Relaxed structures from a DFT study of Ru(EtCp)2 adsorbed on bare β-Mo2N(001)

They can include metastable forms and reference structures, such as a clean host or a free molecule. Learned potentials proposed many of the starting structures, and made any amorphous part.

A slab (C14H18Mo64N32Ru), relaxed in r2SCAN+rVV10 with the first 48 atoms held:
129
Lattice="12.0144 0 0 0 12.0144 0 0 0 30" pbc="T T F"
Mo 3.004 0 5
Mo 9.011 0 5
Mo 0 3.004 5
Mo 6.007 3.004 5
Mo 3.004 6.007 5
Mo 9.011 6.007 5
Mo 0 9.011 5
Mo 6.007 9.011 5
N 4.505 1.502 5.111
N 10.513 1.502 5.111
N 1.502 4.505 5.111
N 7.509 4.505 5.111
N 4.505 7.509 5.111
N 10.513 7.509 5.111
N 1.502 10.513 5.111
N 7.509 10.513 5.111
Mo 0 0 5.221
Mo 6.007 0 5.221
Mo 3.004 3.004 5.221
Mo 9.011 3.004 5.221
Mo 0 6.007 5.221
Mo 6.007 6.007 5.221
Mo 3.004 9.011 5.221
Mo 9.011 9.011 5.221
Mo 1.502 1.502 6.975
Mo 7.509 1.502 6.975
Mo 4.505 4.505 6.975
Mo 10.513 4.505 6.975
Mo 1.502 7.509 6.975
Mo 7.509 7.509 6.975
Mo 4.505 10.513 6.975
Mo 10.513 10.513 6.975
N 3.004 0 7.085
N 9.011 0 7.085
N 0 3.004 7.085
N 6.007 3.004 7.085
N 3.004 6.007 7.085
N 9.011 6.007 7.085
N 0 9.011 7.085
N 6.007 9.011 7.085
Mo 4.505 1.502 7.196
Mo 10.513 1.502 7.196
Mo 1.502 4.505 7.196
Mo 7.509 4.505 7.196
Mo 4.505 7.509 7.196
Mo 10.513 7.509 7.196
Mo 1.502 10.513 7.196
Mo 7.509 10.513 7.196
N 4.51 10.497 9.036
N 1.494 1.516 9.065
N 7.5 1.49 9.059
Mo 2.99 3.001 9.123
Mo 8.989 3.021 9.139
N 4.499 4.5 9.071
N 10.513 4.517 9.071
N 1.501 7.516 9.07
N 7.517 7.505 9.094
Mo 3.019 8.995 9.12
N 10.536 10.533 9.105
Mo 0.041 0.028 9.245
Mo 0 6.026 9.195
Mo 6.007 5.978 9.192
Mo 9.031 9.022 9.205
Mo 5.99 11.992 9.187
Mo 3.02 0.019 9.259
Mo 6.026 3.028 9.285
Mo 12.01 3.006 9.308
Mo 2.998 5.998 9.3
Mo 9.015 6.016 9.311
Mo 6.028 9.007 9.298
Mo 11.986 8.989 9.308
Mo 9.012 12.006 9.309
Mo 4.414 1.478 10.991
Mo 7.507 1.548 11.037
Mo 10.507 1.506 10.965
Mo 1.503 4.509 10.974
Mo 7.507 4.497 10.967
Mo 10.513 4.49 11.05
Mo 4.511 7.478 10.958
Mo 10.51 7.52 10.976
Mo 7.495 10.504 10.962
Mo 4.576 4.58 11.065
Mo 1.449 7.426 11.059
Mo 7.49 7.53 11.078
Mo 1.615 10.498 11.082
Mo 10.47 10.453 11.113
Mo 4.495 10.612 11.063
Mo 1.531 1.358 11.185
N 2.992 3.086 11.199
N 3.042 8.88 11.224
N 6.052 0.033 11.338
N 9.007 3.025 11.323
N 6.061 6.019 11.405
N 11.958 5.989 11.397
N 8.977 8.983 11.415
N 11.986 11.914 11.412
C 3.119 11.248 12.728
C 3.006 0.707 12.774
H 3.92 1.317 13.039
H 4.084 10.742 13.076
Ru 11.279 0.464 13.316
H 8.358 1.595 13.308
H 1.988 4.061 13.279
C 1.891 10.689 13.282
C 1.805 1.078 13.554
H 0.312 3.505 13.59
H 8.726 10.929 13.599
H 1.917 9.721 13.772
C 9.149 1.098 13.855
H 11.373 9.161 13.892
C 1.307 3.615 14.026
C 9.328 11.707 14.049
C 1.16 11.811 13.951
H 9.686 8.855 14.306
C 1.842 2.265 14.503
C 10.1 1.773 14.665
H 10.218 2.843 14.742
C 10.683 9.009 14.727
H 2.878 2.405 14.837
H 1.261 4.334 14.849
H 1.07 11.673 15.031
C 10.329 11.502 15.051
H 10.967 8.091 15.245
C 10.802 0.787 15.422
H 1.274 1.986 15.395
C 10.717 10.2 15.676
H 11.716 10.3 16.11
H 11.553 0.985 16.172
H 10.042 10.015 16.521

A slab (C14H18Mo64N32Ru), relaxed in r2SCAN+rVV10 with the first 48 atoms held:
129
Lattice="12.0144 0 0 0 12.0144 0 0 0 30" pbc="T T F"
Mo 3.004 0 5
Mo 9.011 0 5
Mo 0 3.004 5
Mo 6.007 3.004 5
Mo 3.004 6.007 5
Mo 9.011 6.007 5
Mo 0 9.011 5
Mo 6.007 9.011 5
N 4.505 1.502 5.111
N 10.513 1.502 5.111
N 1.502 4.505 5.111
N 7.509 4.505 5.111
N 4.505 7.509 5.111
N 10.513 7.509 5.111
N 1.502 10.513 5.111
N 7.509 10.513 5.111
Mo 0 0 5.221
Mo 6.007 0 5.221
Mo 3.004 3.004 5.221
Mo 9.011 3.004 5.221
Mo 0 6.007 5.221
Mo 6.007 6.007 5.221
Mo 3.004 9.011 5.221
Mo 9.011 9.011 5.221
Mo 1.502 1.502 6.975
Mo 7.509 1.502 6.975
Mo 4.505 4.505 6.975
Mo 10.513 4.505 6.975
Mo 1.502 7.509 6.975
Mo 7.509 7.509 6.975
Mo 4.505 10.513 6.975
Mo 10.513 10.513 6.975
N 3.004 0 7.085
N 9.011 0 7.085
N 0 3.004 7.085
N 6.007 3.004 7.085
N 3.004 6.007 7.085
N 9.011 6.007 7.085
N 0 9.011 7.085
N 6.007 9.011 7.085
Mo 4.505 1.502 7.196
Mo 10.513 1.502 7.196
Mo 1.502 4.505 7.196
Mo 7.509 4.505 7.196
Mo 4.505 7.509 7.196
Mo 10.513 7.509 7.196
Mo 1.502 10.513 7.196
Mo 7.509 10.513 7.196
N 7.502 1.508 9.043
N 10.525 10.513 9.028
N 1.484 1.483 9.076
N 4.501 4.513 9.081
N 10.507 4.49 9.076
N 1.496 7.504 9.078
N 7.518 7.523 9.079
N 4.505 10.521 9.074
Mo 6.019 0.021 9.194
Mo 3.004 3.004 9.155
Mo 9.007 2.994 9.168
Mo 0 5.989 9.188
Mo 6.006 6.027 9.18
Mo 3.017 9.004 9.181
Mo 9.043 9.044 9.172
Mo 11.98 11.99 9.181
Mo 0.023 3.019 9.295
Mo 6.007 3.014 9.297
Mo 3.008 6.021 9.308
Mo 9.004 5.998 9.301
Mo 0.011 9.02 9.313
Mo 5.967 8.971 9.292
Mo 2.972 11.998 9.321
Mo 8.997 11.996 9.262
Mo 4.523 1.5 10.95
Mo 1.501 4.525 10.952
Mo 7.506 4.516 10.972
Mo 4.508 7.508 10.978
Mo 10.518 7.476 10.959
Mo 1.477 10.519 11.03
Mo 7.522 10.533 10.994
Mo 7.585 1.436 11.077
Mo 1.577 1.671 11.092
Mo 4.542 4.501 11.061
Mo 10.557 4.581 11.063
Mo 7.461 7.432 11.066
Mo 1.493 7.57 11.058
Mo 4.49 10.465 11.051
Mo 10.475 1.442 11.155
Mo 10.313 10.537 11.168
N 9.003 3.119 11.283
N 8.976 8.868 11.29
N 0 11.923 11.333
N 5.969 12.011 11.336
N 3.054 3.066 11.369
N 0.06 6.033 11.393
N 5.97 5.997 11.398
N 3.022 8.995 11.395
C 8.916 0.696 12.775
C 8.904 11.236 12.787
H 8.003 1.28 13.118
H 7.952 10.69 13.057
Ru 0.855 0.443 13.197
H 3.967 0.719 13.192
C 10.168 1.128 13.38
H 11.689 8.282 13.387
C 10.155 10.725 13.374
C 3.057 0.701 13.782
H 10.228 2.068 13.917
H 9.331 8.832 13.927
C 10.901 11.948 13.872
H 2.509 2.848 13.969
C 2.317 1.821 14.239
H 11.913 3.55 14.288
C 10.126 9.504 14.267
H 2.888 10.527 14.277
C 11.435 8.73 14.358
C 2.519 11.534 14.398
H 0.255 9.386 14.617
H 10.992 11.92 14.962
H 11.375 7.929 15.098
C 1.323 1.363 15.16
C 0.194 3.619 15.339
H 9.842 9.829 15.281
C 1.488 11.955 15.271
H 1.115 4.203 15.384
C 0.385 2.23 15.941
H 11.439 4.173 15.879
H 0.883 11.3 15.881
H 11.433 1.724 16.033
H 0.767 2.325 16.965

A slab (C14H18Mo64N32Ru), relaxed in r2SCAN+rVV10 with the first 48 atoms held:
129
Lattice="12.0144 0 0 0 12.0144 0 0 0 30" pbc="T T F"
Mo 3.004 0 5
Mo 9.011 0 5
Mo 0 3.004 5
Mo 6.007 3.004 5
Mo 3.004 6.007 5
Mo 9.011 6.007 5
Mo 0 9.011 5
Mo 6.007 9.011 5
N 4.505 1.502 5.111
N 10.513 1.502 5.111
N 1.502 4.505 5.111
N 7.509 4.505 5.111
N 4.505 7.509 5.111
N 10.513 7.509 5.111
N 1.502 10.513 5.111
N 7.509 10.513 5.111
Mo 0 0 5.221
Mo 6.007 0 5.221
Mo 3.004 3.004 5.221
Mo 9.011 3.004 5.221
Mo 0 6.007 5.221
Mo 6.007 6.007 5.221
Mo 3.004 9.011 5.221
Mo 9.011 9.011 5.221
Mo 1.502 1.502 6.975
Mo 7.509 1.502 6.975
Mo 4.505 4.505 6.975
Mo 10.513 4.505 6.975
Mo 1.502 7.509 6.975
Mo 7.509 7.509 6.975
Mo 4.505 10.513 6.975
Mo 10.513 10.513 6.975
N 3.004 0 7.085
N 9.011 0 7.085
N 0 3.004 7.085
N 6.007 3.004 7.085
N 3.004 6.007 7.085
N 9.011 6.007 7.085
N 0 9.011 7.085
N 6.007 9.011 7.085
Mo 4.505 1.502 7.196
Mo 10.513 1.502 7.196
Mo 1.502 4.505 7.196
Mo 7.509 4.505 7.196
Mo 4.505 7.509 7.196
Mo 10.513 7.509 7.196
Mo 1.502 10.513 7.196
Mo 7.509 10.513 7.196
N 1.51 7.514 9.05
Mo 3.013 9.023 9.026
Mo 0.012 0.009 9.056
N 1.492 1.5 9.074
N 7.495 1.492 9.084
N 4.499 4.493 9.081
N 10.513 4.51 9.085
N 7.513 7.511 9.085
N 4.504 10.503 9.078
N 10.518 10.517 9.055
Mo 2.985 2.976 9.199
Mo 8.995 3.016 9.178
Mo 0.014 6.03 9.199
Mo 6.018 5.994 9.183
Mo 9.033 9.027 9.201
Mo 5.981 11.996 9.213
Mo 3.032 0.028 9.276
Mo 6.027 3.023 9.303
Mo 12.01 3.001 9.307
Mo 2.989 6.004 9.303
Mo 9.007 6.005 9.305
Mo 11.94 8.936 9.255
Mo 6.008 9.012 9.307
Mo 9.013 12.003 9.306
Mo 4.514 7.491 10.947
Mo 4.478 1.472 10.998
Mo 10.489 1.517 10.952
Mo 1.487 4.497 10.98
Mo 7.495 4.494 10.969
Mo 10.474 7.476 10.965
Mo 7.503 10.496 10.985
N 11.959 0.122 11.106
Mo 1.628 1.465 11.111
Mo 7.587 1.511 11.063
Mo 10.515 4.467 11.068
Mo 4.513 4.586 11.06
Mo 7.469 7.512 11.068
Mo 1.402 7.561 11.072
N 3.115 8.968 11.064
Mo 10.586 10.423 11.081
Mo 4.488 10.654 11.111
Mo 1.416 10.408 11.203
N 3.035 3.07 11.331
N 6.085 0.034 11.361
N 8.993 3.043 11.394
N 6.042 5.995 11.398
N 11.985 5.986 11.371
N 8.997 8.987 11.37
H 5.165 2.108 12.898
C 1.144 9.075 12.948
C 0.123 10.144 12.96
H 0.815 8.017 13.095
H 11.064 9.873 13.122
C 4.441 1.453 13.431
H 3.898 8.259 13.446
Ru 2.778 11.807 13.371
H 2.72 2.85 13.723
C 2.228 9.522 13.864
C 0.653 11.187 13.88
C 3.237 1.958 14.034
H 5.766 11.762 14.033
C 4.864 0.317 14.199
H 0.024 11.998 14.226
C 3.317 8.602 14.317
H 2.179 6.747 14.419
H 0.443 2.307 14.702
C 1.7 10.59 14.654
H 4.024 9.154 14.943
C 2.79 7.377 15.07
C 2.938 1.18 15.173
C 3.95 0.163 15.261
H 3.621 6.766 15.428
H 1.374 3.509 15.592
C 0.87 2.545 15.68
H 1.918 10.752 15.7
H 2.184 7.672 15.93
H 4.014 11.422 16.032
C 1.831 1.455 16.142
H 1.27 0.539 16.353
H 0.05 2.661 16.39
H 2.284 1.743 17.099

The free adsorbate (C14H18Ru), relaxed in r2SCAN+rVV10:
33
C14H18Ru
Ru -0.009 -0.001 -0.042
C -2.028 -0.561 -0.644
C -1.778 -1.071 0.671
C -1.846 -2.499 1.114
C -1.454 -3.504 0.038
C -1.524 0.056 1.517
C -1.617 1.247 0.734
C -1.927 0.864 -0.606
H -2.253 -1.151 -1.519
H -1.202 -2.621 1.99
H -2.867 -2.713 1.454
H -2.135 -3.459 -0.814
H -1.482 -4.522 0.427
H -0.448 -3.297 -0.329
H -1.305 0.006 2.573
H -1.485 2.256 1.095
H -2.066 1.532 -1.442
C 1.585 0.517 -1.435
C 1.887 1.082 -0.154
C 2.117 2.525 0.167
C 1.317 3.49 -0.698
C 2.008 -0.009 0.767
C 1.785 -1.231 0.062
C 1.52 -0.904 -1.302
H 1.429 1.07 -2.349
H 1.882 2.688 1.222
H 3.187 2.742 0.057
H 0.25 3.278 -0.618
H 1.596 3.405 -1.75
H 1.492 4.523 -0.394
H 2.238 0.085 1.818
H 1.819 -2.223 0.485
H 1.312 -1.606 -2.095

A slab (C14H18Mo64N32Ru), relaxed in rev-vdW-DF2 with the first 48 atoms held:
129
Lattice="12.0456 0 0 0 12.0456 0 0 0 30.078" pbc="T T F"
Mo 3.012 0 5.013
Mo 9.034 0 5.013
Mo 0 3.012 5.013
Mo 6.023 3.012 5.013
Mo 3.012 6.023 5.013
Mo 9.034 6.023 5.013
Mo 0 9.034 5.013
Mo 6.023 9.034 5.013
N 4.517 1.506 5.124
N 10.54 1.506 5.124
N 1.506 4.517 5.124
N 7.529 4.517 5.124
N 4.517 7.529 5.124
N 10.54 7.529 5.124
N 1.506 10.54 5.124
N 7.529 10.54 5.124
Mo 0 0 5.235
Mo 6.023 0 5.235
Mo 3.012 3.012 5.235
Mo 9.034 3.012 5.235
Mo 0 6.023 5.235
Mo 6.023 6.023 5.235
Mo 3.012 9.034 5.235
Mo 9.034 9.034 5.235
Mo 1.506 1.506 6.993
Mo 7.529 1.506 6.993
Mo 4.517 4.517 6.993
Mo 10.54 4.517 6.993
Mo 1.506 7.529 6.993
Mo 7.529 7.529 6.993
Mo 4.517 10.54 6.993
Mo 10.54 10.54 6.993
N 3.012 0 7.103
N 9.034 0 7.103
N 0 3.012 7.103
N 6.023 3.012 7.103
N 3.012 6.023 7.103
N 9.034 6.023 7.103
N 0 9.034 7.103
N 6.023 9.034 7.103
Mo 4.517 1.506 7.215
Mo 10.54 1.506 7.215
Mo 1.506 4.517 7.215
Mo 7.529 4.517 7.215
Mo 4.517 7.529 7.215
Mo 10.54 7.529 7.215
Mo 1.506 10.54 7.215
Mo 7.529 10.54 7.215
N 1.496 1.513 9.089
N 7.521 1.497 9.082
N 4.511 4.511 9.099
N 10.539 4.527 9.095
N 1.505 7.534 9.097
N 7.538 7.526 9.116
N 4.523 10.529 9.062
N 10.56 10.558 9.129
Mo 2.994 3.002 9.179
Mo 9.012 3.031 9.162
Mo -0.001 6.037 9.213
Mo 6.025 6 9.211
Mo 3.031 9.02 9.158
Mo 9.053 9.047 9.227
Mo 6.007 12.029 9.206
Mo 0.034 0.024 9.268
Mo 3.025 0.019 9.282
Mo 0.006 3.019 9.321
Mo 6.037 3.032 9.304
Mo 3.009 6.016 9.32
Mo 9.038 6.031 9.328
Mo 6.039 9.024 9.315
Mo 12.024 9.018 9.324
Mo 9.032 12.033 9.322
Mo 4.44 1.476 11.036
Mo 10.53 1.511 10.994
Mo 1.499 4.525 11.015
Mo 7.527 4.507 11.007
Mo 4.529 7.497 11.002
Mo 10.538 7.543 11.014
Mo 7.514 10.529 11.002
Mo 7.537 1.539 11.068
Mo 10.542 4.507 11.081
Mo 4.577 4.577 11.098
Mo 1.459 7.46 11.091
Mo 7.511 7.541 11.108
Mo 1.614 10.533 11.114
Mo 10.5 10.495 11.148
Mo 4.495 10.612 11.095
Mo 1.558 1.395 11.222
N 9.031 3.033 11.346
N 3.005 3.101 11.268
N 3.048 8.905 11.269
N 6.06 0.02 11.353
N 6.069 6.026 11.419
N 11.996 6.013 11.412
N 9.004 9.009 11.432
N 12.033 11.959 11.434
C 3.041 0.702 12.809
C 3.123 11.269 12.765
H 3.975 1.298 13.081
H 4.086 10.743 13.116
Ru 11.286 0.459 13.326
H 8.295 1.477 13.344
H 1.857 4.117 13.325
C 1.881 10.733 13.32
C 1.843 1.099 13.58
H 0.23 3.457 13.728
H 8.78 10.862 13.699
H 1.881 9.758 13.816
C 9.131 1.031 13.884
H 11.402 9.159 14
C 1.162 11.876 13.974
C 1.248 3.615 14.112
C 9.366 11.68 14.117
C 1.894 2.291 14.53
H 9.742 8.83 14.54
C 10.069 1.769 14.662
H 10.141 2.853 14.708
H 2.954 2.488 14.775
C 10.766 9.032 14.891
H 1.214 4.324 14.954
C 10.389 11.543 15.116
H 1.068 11.747 15.064
C 10.824 0.83 15.437
H 11.11 8.142 15.437
H 1.421 1.975 15.475
C 10.826 10.272 15.782
H 11.581 1.084 16.175
H 11.849 10.404 16.172
H 10.187 10.118 16.673

A slab (C14H18Mo64N32Ru), relaxed in vdW-DF2 with the first 48 atoms held:
129
Lattice="12.3616 0 0 0 12.3616 0 0 0 30.867" pbc="T T F"
Mo 3.091 0 5.144
Mo 9.271 0 5.144
Mo 0 3.091 5.144
Mo 6.181 3.091 5.144
Mo 3.091 6.181 5.144
Mo 9.271 6.181 5.144
Mo 0 9.271 5.144
Mo 6.181 9.271 5.144
N 4.635 1.545 5.259
N 10.817 1.545 5.259
N 1.545 4.635 5.259
N 7.726 4.635 5.259
N 4.635 7.726 5.259
N 10.817 7.726 5.259
N 1.545 10.817 5.259
N 7.726 10.817 5.259
Mo 0 0 5.372
Mo 6.181 0 5.372
Mo 3.091 3.091 5.372
Mo 9.271 3.091 5.372
Mo 0 6.181 5.372
Mo 6.181 6.181 5.372
Mo 3.091 9.271 5.372
Mo 9.271 9.271 5.372
Mo 1.545 1.545 7.177
Mo 7.726 1.545 7.177
Mo 4.635 4.635 7.177
Mo 10.817 4.635 7.177
Mo 1.545 7.726 7.177
Mo 7.726 7.726 7.177
Mo 4.635 10.817 7.177
Mo 10.817 10.817 7.177
N 3.091 0 7.29
N 9.271 0 7.29
N 0 3.091 7.29
N 6.181 3.091 7.29
N 3.091 6.181 7.29
N 9.271 6.181 7.29
N 0 9.271 7.29
N 6.181 9.271 7.29
Mo 4.635 1.545 7.404
Mo 10.817 1.545 7.404
Mo 1.545 4.635 7.404
Mo 7.726 4.635 7.404
Mo 4.635 7.726 7.404
Mo 10.817 7.726 7.404
Mo 1.545 10.817 7.404
Mo 7.726 10.817 7.404
N 7.718 1.532 9.34
N 4.632 4.629 9.348
N 1.544 7.734 9.345
N 4.64 10.797 9.316
N 1.535 1.563 9.36
Mo 3.089 3.091 9.369
Mo 9.255 3.11 9.411
N 10.818 4.649 9.353
N 7.733 7.722 9.376
Mo 3.1 9.249 9.363
N 10.844 10.842 9.39
Mo 0.036 0.036 9.543
Mo 6.184 6.148 9.466
Mo 12.358 6.203 9.463
Mo 9.287 9.288 9.48
Mo 6.158 12.339 9.467
Mo 3.105 0.024 9.553
Mo 6.202 3.119 9.59
Mo 12.354 3.078 9.616
Mo 3.086 6.173 9.6
Mo 9.271 6.185 9.618
Mo 12.324 9.24 9.61
Mo 6.209 9.279 9.607
Mo 9.273 12.35 9.619
Mo 4.538 1.55 11.313
Mo 10.811 1.549 11.322
Mo 1.563 4.645 11.293
Mo 7.731 4.618 11.315
Mo 4.627 7.701 11.296
Mo 10.812 7.739 11.319
Mo 7.717 10.8 11.306
Mo 7.709 1.594 11.373
Mo 10.825 4.608 11.393
Mo 4.721 4.745 11.407
Mo 1.46 7.604 11.398
Mo 7.698 7.746 11.42
Mo 1.672 10.787 11.408
Mo 4.64 10.96 11.396
Mo 1.55 1.377 11.536
N 3.075 3.183 11.496
N 3.128 9.132 11.506
Mo 10.773 10.732 11.461
N 6.236 0.048 11.679
N 9.263 3.102 11.664
N 12.287 6.142 11.736
N 6.248 6.2 11.742
N 9.23 9.232 11.753
N 12.332 12.224 11.773
C 3.186 11.568 13.145
C 3.05 0.689 13.256
H 3.955 1.304 13.466
H 4.156 11.075 13.463
Ru 11.567 0.399 13.715
C 1.962 10.977 13.688
H 8.586 1.482 13.82
H 1.957 3.974 13.885
C 1.886 0.998 14.089
H 1.981 9.991 14.139
H 8.945 11.187 14.185
C 9.364 1.018 14.404
H 0.328 3.468 14.37
C 1.202 12.075 14.383
H 11.62 9.322 14.524
C 9.553 11.969 14.612
C 1.366 3.536 14.699
H 9.927 9.076 14.96
C 1.919 2.151 15.1
C 10.321 1.714 15.195
H 10.43 2.785 15.26
H 2.964 2.285 15.409
C 10.929 9.234 15.367
H 1.021 11.878 15.439
H 1.424 4.227 15.546
C 10.586 11.782 15.591
C 11.067 0.735 15.928
H 11.2 8.345 15.94
H 1.379 1.822 15.992
C 10.99 10.489 16.262
H 11.833 0.948 16.658
H 12.001 10.6 16.669
H 10.335 10.34 17.131
